Relaxed structures: R-3m KLaS2(10-14) on Fd-3m Ge(100)

2 cells of KLaS2(10-14) on 5 of Ge(100), with [1-210] along [01-3]; the film is strained by +4.7% and +1.9% in the plane and −1.3% along its normal. The learned potential PET-MAD placed the film on the substrate, for up to three pairs of terminations. DFT then relaxed up to 6 Å on each side of the interface, with the rest of the substrate held and the rest of the film rigid, and the same atoms of each slab alone.

The interface (80 Ge, 10 H, 12 K, 12 La and 24 S atoms), relaxed in r2SCAN+rVV10:
138
Lattice="4.0008 8.0016 0 -8.0016 4.0008 0 0 0 53.76" pbc="T T F"
H -2.807 2.016 6.884
H -1.188 2.007 6.889
H -6.807 6.016 6.884
H -5.189 6.008 6.889
H -2.807 6.016 6.884
H -1.188 6.008 6.889
H 1.194 6.016 6.884
H 2.812 6.008 6.889
H -2.807 10.017 6.884
H -1.188 10.009 6.889
Ge -3.996 2.009 7.829
Ge 0.005 2.009 7.829
Ge -3.996 6.01 7.829
Ge 0.005 6.01 7.829
Ge -3.996 10.011 7.829
Ge 0.003 0.008 9.206
Ge -3.997 4.009 9.206
Ge 0.003 4.009 9.206
Ge -3.997 8.01 9.206
Ge 0.003 8.01 9.206
Ge -5.998 4.005 10.615
Ge -1.997 4.005 10.615
Ge 2.004 4.005 10.615
Ge -1.997 8.006 10.615
Ge 2.004 8.006 10.615
Ge -1.999 2.005 12.036
Ge -6 6.005 12.036
Ge -1.999 6.005 12.036
Ge 2.001 6.005 12.036
Ge -2 10.006 12.036
Ge -4.001 2 13.453
Ge 0 2 13.453
Ge -4.001 6.001 13.453
Ge 0 6.001 13.453
Ge -4.001 10.002 13.453
Ge 0 0 14.867
Ge -4.001 4.001 14.867
Ge 0 4.001 14.867
Ge -4.001 8.002 14.867
Ge 0 8.002 14.867
Ge -6.001 4.001 16.282
Ge -2 4.001 16.282
Ge 2 4.001 16.282
Ge -2 8.002 16.282
Ge 2 8.002 16.282
Ge -2 2 17.697
Ge -6.001 6.001 17.697
Ge -2 6.001 17.697
Ge 2 6.001 17.697
Ge -2 10.002 17.697
Ge -4.001 2 19.111
Ge 0 2 19.111
Ge -4.001 6.001 19.111
Ge 0 6.001 19.111
Ge -4.001 10.002 19.111
Ge 0 0 20.526
Ge -4.001 4.001 20.526
Ge 0 4.001 20.526
Ge -4.001 8.002 20.526
Ge 0 8.002 20.526
Ge -6.001 4.001 21.94
Ge -2 4.001 21.94
Ge 2 4.001 21.94
Ge -2 8.002 21.94
Ge 2 8.002 21.94
Ge -2 2 23.354
Ge -6.001 6.001 23.354
Ge -2 6.001 23.354
Ge 2 6.001 23.354
Ge -2 10.002 23.354
Ge 0.001 6.095 24.737
Ge -0.003 1.938 24.766
Ge -4.008 2.056 24.77
Ge -4.006 6.009 24.818
Ge -3.987 9.929 24.755
Ge -0.027 4.038 26.017
Ge -0.013 8.088 26.187
Ge -4.014 11.884 26.193
Ge -4.008 4.02 26.265
Ge -3.98 7.99 26.283
Ge -1.914 3.922 27.551
Ge 1.9 4.121 27.573
Ge 1.967 7.908 27.605
Ge -5.99 3.825 27.729
Ge -1.952 8.078 27.711
Ge -6.988 5.984 28.31
Ge -1.368 1.909 28.881
Ge -1.394 5.947 28.851
Ge 1.382 5.989 29.095
Ge -2.486 9.925 29.32
S -2.599 5.832 30.924
S -0.816 9.779 31.143
K -6.331 4.791 31.514
K -4.399 8.771 31.603
La -2.096 2.909 31.67
La 0.052 6.889 31.659
S 0.562 3.957 31.919
S 2.614 8.103 31.977
S -0.054 6.843 34.53
S -2.084 2.877 34.553
K -1.331 9.968 34.613
La 0.698 3.963 34.72
K -3.286 5.994 34.686
La 2.709 7.991 34.74
S -6.526 5.093 34.83
S -4.551 9.087 34.835
S 0.858 3.895 37.594
S 2.858 7.895 37.594
K -2.401 3.019 37.733
La -6.4 5.02 37.733
K -0.4 7.02 37.733
La -4.399 9.021 37.733
S -3.658 6.145 37.874
S -1.657 10.146 37.874
S -6.249 4.948 40.615
S -4.249 8.948 40.615
K 0.494 4.072 40.753
La -3.505 6.073 40.753
K 2.495 8.073 40.753
La -1.505 10.074 40.753
S -2.763 3.197 40.894
S -0.763 7.198 40.894
S -3.387 6.007 43.644
S -1.386 10.008 43.644
La -2.656 3.144 43.785
K -6.618 5.123 43.762
La -0.655 7.144 43.785
K -4.617 9.124 43.762
S 0.122 4.254 43.853
S 2.123 8.255 43.853
S -2.453 3.038 46.624
La 0.339 4.147 46.613
S -0.452 7.039 46.624
La 2.339 8.148 46.613
K -3.776 6.205 46.825
K -1.776 10.206 46.825
S -7.072 5.353 46.864
S -5.071 9.353 46.864

The strained slab of R-3m KLaS2(10-14) alone (12 K, 12 La and 24 S atoms), relaxed in r2SCAN+rVV10:
48
Lattice="4.0008 8.0016 0 -8.0016 4.0008 0 0 0 28.8" pbc="T T F"
K -6.134 4.886 6.793
S -2.843 5.741 6.774
K -4.135 8.888 6.793
S -0.842 9.743 6.774
La -2.241 2.94 7.006
S 0.53 4.055 6.996
La -0.241 6.941 7.006
S 2.531 8.055 6.996
S -2.015 2.826 9.769
La 0.752 3.943 9.845
S -0.014 6.827 9.769
La 2.752 7.944 9.845
K -3.293 5.965 9.881
K -1.292 9.967 9.881
S -6.534 5.085 9.992
S -4.534 9.086 9.992
S 0.852 3.893 12.748
S 2.853 7.894 12.748
K -2.406 3.017 12.887
La -6.405 5.019 12.887
K -0.406 7.018 12.887
La -4.405 9.02 12.887
S -3.663 6.144 13.027
S -1.663 10.144 13.027
S -6.255 4.946 15.768
S -4.254 8.947 15.768
K 0.489 4.07 15.907
La -3.51 6.072 15.907
K 2.489 8.071 15.907
La -1.51 10.072 15.907
S -2.769 3.196 16.048
S -0.768 7.196 16.048
S -3.392 6.005 18.798
S -1.392 10.006 18.798
La -2.661 3.142 18.938
K -6.623 5.122 18.916
La -0.661 7.143 18.938
K -4.623 9.123 18.916
S 0.117 4.253 19.006
S 2.117 8.253 19.006
S -2.458 3.037 21.778
La 0.333 4.146 21.767
S -0.458 7.038 21.778
La 2.334 8.147 21.767
S -7.077 5.351 22.018
K -3.781 6.203 21.978
S -5.077 9.352 22.018
K -1.781 10.204 21.978
